Relaxed structures from a DFT study of the gas-phase ligand exchange TiBr4 + BCl3 → TiBr3Cl + BBrCl2

They can include metastable forms and fragments. Learned potentials proposed many of the starting structures.

An intermediate (1 B, 4 Br, 3 Cl and 1 Ti atoms, singlet), relaxed in ωB97X-D3(BJ):
9
pbc="F F F"
Ti -0.33 1.339 -0.317
Br -0.545 2.953 1.331
Br -1.97 2.083 -1.778
Br -1.05 -1.016 -0.938
Br 1.63 1.702 -1.421
Cl 0.533 -0.121 1.479
B 0.331 -1.752 0.49
Cl -0.447 -3 1.485
Cl 1.849 -2.189 -0.332
